Relaxed structures from a DFT study of CH3N(CH2)CHCH(CH3)O adsorbed on Si-terminated NiSi2(111)

They can include metastable forms and reference structures, such as a clean host or a free molecule. Learned potentials proposed many of the starting structures, and made any amorphous part.

A slab (C5H10NNi36OSi72), relaxed in rev-vdW-DF2 with the first 54 atoms held:
125
Lattice="11.5344 0 0 -5.7672 9.9891 0 0 0 27.5" pbc="T T F"
Si 0 2.22 6
Si 3.845 2.22 6
Si 7.69 2.22 6
Si -1.922 5.55 6
Si 1.922 5.55 6
Si 5.767 5.55 6
Si -3.845 8.879 6
Si 0 8.879 6
Si 3.845 8.879 6
Ni 1.922 1.11 6.785
Ni 5.767 1.11 6.785
Ni 9.612 1.11 6.785
Ni 0 4.44 6.785
Ni 3.845 4.44 6.785
Ni 7.69 4.44 6.785
Ni -1.922 7.769 6.785
Ni 1.922 7.769 6.785
Ni 5.767 7.769 6.785
Si 0 0 7.57
Si 3.845 0 7.57
Si 7.69 0 7.57
Si -1.922 3.33 7.57
Si 1.922 3.33 7.57
Si 5.767 3.33 7.57
Si -3.845 6.659 7.57
Si 0 6.659 7.57
Si 3.845 6.659 7.57
Si 1.922 1.11 9.139
Si 5.767 1.11 9.139
Si 9.612 1.11 9.139
Si 0 4.44 9.139
Si 3.845 4.44 9.139
Si 7.69 4.44 9.139
Si -1.922 7.769 9.139
Si 1.922 7.769 9.139
Si 5.767 7.769 9.139
Ni 0 0 9.924
Ni 3.845 0 9.924
Ni 7.69 0 9.924
Ni -1.922 3.33 9.924
Ni 1.922 3.33 9.924
Ni 5.767 3.33 9.924
Ni -3.845 6.659 9.924
Ni 0 6.659 9.924
Ni 3.845 6.659 9.924
Si 0 2.22 10.709
Si 3.845 2.22 10.709
Si 7.69 2.22 10.709
Si -1.922 5.55 10.709
Si 1.922 5.55 10.709
Si 5.767 5.55 10.709
Si -3.845 8.879 10.709
Si 0 8.879 10.709
Si 3.845 8.879 10.709
Si -1.89 3.299 12.273
Si 1.957 3.314 12.277
Si 5.797 3.312 12.277
Si -3.821 6.633 12.277
Si 0.037 6.634 12.277
Si 3.878 6.64 12.277
Si -5.737 9.979 12.273
Si -1.892 9.983 12.275
Si 1.958 9.979 12.268
Ni 0.049 8.874 13.05
Ni 0.039 2.201 13.075
Ni 3.88 2.204 13.064
Ni 7.723 2.196 13.069
Ni -1.892 5.502 13.052
Ni 1.958 5.531 13.06
Ni 5.799 5.526 13.067
Ni -3.822 8.868 13.059
Ni 3.877 8.87 13.051
Si -1.882 7.742 13.689
Si 1.965 7.748 13.835
Si 5.791 7.748 13.835
Si 1.965 1.094 13.87
Si 5.8 1.095 13.863
Si 9.65 1.094 13.862
Si 0.045 4.42 13.864
Si 3.88 4.416 13.864
Si 7.718 4.41 13.859
Si 0.049 8.853 15.438
Si 3.89 8.86 15.426
Si 0.069 2.201 15.46
Si 3.899 2.197 15.464
Si 7.73 2.187 15.454
Si -1.881 5.482 15.454
Si 1.996 5.514 15.457
Si 5.808 5.515 15.465
Si -3.811 8.858 15.459
Ni -1.887 7.71 15.904
Ni 1.976 7.746 16.13
Ni 5.796 7.746 16.131
Ni 1.995 1.075 16.186
Ni 5.804 1.066 16.174
Ni 9.669 1.095 16.172
Ni 0.067 4.425 16.175
Ni 3.898 4.409 16.176
Ni 7.726 4.399 16.167
Si -1.87 3.323 16.909
Si 1.975 3.296 16.917
Si 5.814 3.286 16.907
Si 3.889 6.644 16.897
Si -3.765 6.668 16.867
Si 0.018 6.669 16.873
Si -1.865 9.823 16.918
Si -5.715 9.956 16.863
Si 1.975 9.954 16.878
O -0.363 6.959 18.48
C -3.324 6.972 18.791
H 0.319 8.901 18.771
C -1.83 8.99 18.81
H -2.475 6.295 18.964
C -0.504 8.238 19.113
N -3.03 8.319 19.174
H 7.341 6.613 19.361
H -1.778 9.914 19.413
H 1.747 0.146 19.585
H 6.483 8.69 19.628
C -4.054 9.076 19.879
C -0.36 7.999 20.613
H 0.595 7.495 20.816
H -1.177 7.361 20.981
H -3.914 9.008 20.975
H -0.379 8.952 21.161

A slab (C5H10NNi36OSi72), relaxed in rev-vdW-DF2 with the first 54 atoms held:
125
Lattice="11.5344 0 0 -5.7672 9.9891 0 0 0 27.5" pbc="T T F"
Si 0 2.22 6
Si 3.845 2.22 6
Si 7.69 2.22 6
Si -1.922 5.55 6
Si 1.922 5.55 6
Si 5.767 5.55 6
Si -3.845 8.879 6
Si 0 8.879 6
Si 3.845 8.879 6
Ni 1.922 1.11 6.785
Ni 5.767 1.11 6.785
Ni 9.612 1.11 6.785
Ni 0 4.44 6.785
Ni 3.845 4.44 6.785
Ni 7.69 4.44 6.785
Ni -1.922 7.769 6.785
Ni 1.922 7.769 6.785
Ni 5.767 7.769 6.785
Si 0 0 7.57
Si 3.845 0 7.57
Si 7.69 0 7.57
Si -1.922 3.33 7.57
Si 1.922 3.33 7.57
Si 5.767 3.33 7.57
Si -3.845 6.659 7.57
Si 0 6.659 7.57
Si 3.845 6.659 7.57
Si 1.922 1.11 9.139
Si 5.767 1.11 9.139
Si 9.612 1.11 9.139
Si 0 4.44 9.139
Si 3.845 4.44 9.139
Si 7.69 4.44 9.139
Si -1.922 7.769 9.139
Si 1.922 7.769 9.139
Si 5.767 7.769 9.139
Ni 0 0 9.924
Ni 3.845 0 9.924
Ni 7.69 0 9.924
Ni -1.922 3.33 9.924
Ni 1.922 3.33 9.924
Ni 5.767 3.33 9.924
Ni -3.845 6.659 9.924
Ni 0 6.659 9.924
Ni 3.845 6.659 9.924
Si 0 2.22 10.709
Si 3.845 2.22 10.709
Si 7.69 2.22 10.709
Si -1.922 5.55 10.709
Si 1.922 5.55 10.709
Si 5.767 5.55 10.709
Si -3.845 8.879 10.709
Si 0 8.879 10.709
Si 3.845 8.879 10.709
Si -1.887 3.311 12.275
Si 1.956 3.313 12.275
Si 5.8 3.313 12.275
Si -3.806 6.64 12.281
Si 0.03 6.641 12.277
Si 3.876 6.641 12.273
Si -5.727 9.968 12.269
Si -1.887 9.974 12.274
Si 1.95 9.971 12.269
Ni 3.879 8.867 13.047
Ni 0.038 2.189 13.056
Ni 3.88 2.204 13.06
Ni 7.725 2.196 13.058
Ni -1.884 5.525 13.069
Ni 1.958 5.534 13.064
Ni 5.801 5.532 13.059
Ni -3.8 8.86 13.067
Ni 0.033 8.859 13.067
Si 9.65 1.09 13.847
Si 0.043 4.41 13.833
Si 7.723 4.418 13.838
Si 1.963 7.753 13.837
Si 5.804 7.752 13.825
Si 1.967 1.087 13.855
Si 5.801 1.088 13.853
Si 3.883 4.418 13.851
Si -1.881 7.739 13.865
Si 0.061 2.177 15.435
Si 3.901 2.189 15.446
Si 7.748 2.194 15.438
Si 3.891 8.855 15.419
Si -1.861 5.505 15.482
Si 1.99 5.52 15.456
Si 5.809 5.519 15.454
Si -3.777 8.854 15.459
Si 0.045 8.862 15.458
Ni 0.074 4.385 16.118
Ni 7.741 4.411 16.126
Ni 1.976 7.748 16.131
Ni 5.806 7.753 16.109
Ni 1.987 1.076 16.167
Ni 5.82 1.089 16.16
Ni 9.671 1.084 16.157
Ni 3.901 4.407 16.162
Ni -1.862 7.722 16.165
Si -1.867 3.308 16.898
Si 1.975 3.296 16.883
Si 5.832 3.308 16.887
Si 0.071 6.605 16.902
Si 3.9 6.642 16.898
Si 7.692 6.652 16.902
Si -5.713 9.948 16.876
Si -1.869 9.939 16.918
Si 1.987 9.961 16.856
O 7.573 6.629 18.59
H -2.251 5.462 18.776
C 0.138 6.41 18.907
H 0.614 9.03 18.965
H -0.248 5.41 19.135
H 1.191 6.474 19.21
C -2.8 6.254 19.322
C -1.941 7.463 19.533
N -0.626 7.443 19.56
H -2.435 8.37 19.887
C 0.116 8.661 19.88
H -0.566 9.429 20.258
H 7.656 4.805 20.486
H 0.886 8.43 20.628
C -3.247 5.686 20.671
H 7.699 6.434 21.223
H -2.38 5.386 21.277

A slab (C5H10NNi36OSi72), relaxed in rev-vdW-DF2 with the first 54 atoms held:
125
Lattice="11.5344 0 0 -5.7672 9.9891 0 0 0 27.5" pbc="T T F"
Si 0 2.22 6
Si 3.845 2.22 6
Si 7.69 2.22 6
Si -1.922 5.55 6
Si 1.922 5.55 6
Si 5.767 5.55 6
Si -3.845 8.879 6
Si 0 8.879 6
Si 3.845 8.879 6
Ni 1.922 1.11 6.785
Ni 5.767 1.11 6.785
Ni 9.612 1.11 6.785
Ni 0 4.44 6.785
Ni 3.845 4.44 6.785
Ni 7.69 4.44 6.785
Ni -1.922 7.769 6.785
Ni 1.922 7.769 6.785
Ni 5.767 7.769 6.785
Si 0 0 7.57
Si 3.845 0 7.57
Si 7.69 0 7.57
Si -1.922 3.33 7.57
Si 1.922 3.33 7.57
Si 5.767 3.33 7.57
Si -3.845 6.659 7.57
Si 0 6.659 7.57
Si 3.845 6.659 7.57
Si 1.922 1.11 9.139
Si 5.767 1.11 9.139
Si 9.612 1.11 9.139
Si 0 4.44 9.139
Si 3.845 4.44 9.139
Si 7.69 4.44 9.139
Si -1.922 7.769 9.139
Si 1.922 7.769 9.139
Si 5.767 7.769 9.139
Ni 0 0 9.924
Ni 3.845 0 9.924
Ni 7.69 0 9.924
Ni -1.922 3.33 9.924
Ni 1.922 3.33 9.924
Ni 5.767 3.33 9.924
Ni -3.845 6.659 9.924
Ni 0 6.659 9.924
Ni 3.845 6.659 9.924
Si 0 2.22 10.709
Si 3.845 2.22 10.709
Si 7.69 2.22 10.709
Si -1.922 5.55 10.709
Si 1.922 5.55 10.709
Si 5.767 5.55 10.709
Si -3.845 8.879 10.709
Si 0 8.879 10.709
Si 3.845 8.879 10.709
Si -1.901 3.305 12.274
Si 1.958 3.321 12.279
Si 5.813 3.315 12.275
Si -3.818 6.637 12.266
Si 0.033 6.641 12.277
Si 3.877 6.642 12.276
Si -5.747 9.965 12.276
Si -1.881 9.97 12.279
Si 1.953 9.964 12.278
Ni -1.902 5.528 13.043
Ni 0.019 2.205 13.058
Ni 3.905 2.218 13.051
Ni 7.724 2.189 13.082
Ni 1.961 5.535 13.064
Ni 5.809 5.534 13.066
Ni -3.816 8.84 13.05
Ni 0.033 8.857 13.059
Ni 3.878 8.854 13.064
Si 1.967 1.089 13.683
Si 0.028 4.433 13.816
Si 3.888 4.431 13.848
Si -1.884 7.744 13.841
Si 5.805 1.075 13.881
Si 9.647 1.075 13.876
Si 7.724 4.41 13.861
Si 5.799 7.75 13.868
Si 1.959 7.754 13.865
Si -1.885 5.522 15.415
Si 5.824 5.533 15.447
Si -3.796 8.866 15.448
Si 0.026 2.199 15.467
Si 3.929 2.211 15.46
Si 7.737 2.158 15.473
Si 1.976 5.535 15.46
Si 0.062 8.833 15.463
Si 3.894 8.839 15.468
Ni 1.988 1.123 15.896
Ni 0.028 4.438 16.097
Ni 3.913 4.434 16.149
Ni -1.879 7.743 16.136
Ni 5.799 1.047 16.2
Ni 9.677 1.052 16.192
Ni 7.738 4.385 16.169
Ni 1.976 7.736 16.176
Ni 5.833 7.765 16.18
Si 1.961 3.284 16.818
Si -3.784 6.613 16.84
Si -1.847 3.291 16.884
Si 5.801 3.287 16.911
Si 0.03 6.631 16.892
Si 3.912 6.642 16.906
Si -1.974 9.978 16.937
Si 1.975 9.953 16.925
Si 0.186 0.044 16.952
O 3.344 0.209 18.526
C 1.762 2.89 18.718
C 0.82 0.582 18.811
N 0.649 2.007 18.973
H -4.12 7.927 19.043
H 2.735 2.5 19.069
H 1.58 3.855 19.214
C 2.179 0.033 19.349
H 0.054 0.102 19.442
C -3.71 8.582 19.825
H 10.305 1.859 19.9
H -0.535 3.494 19.863
C -0.296 2.43 19.998
H -2.723 8.199 20.119
H 2.396 0.665 20.233
H -4.384 8.53 20.694
H 0.106 2.286 21.024
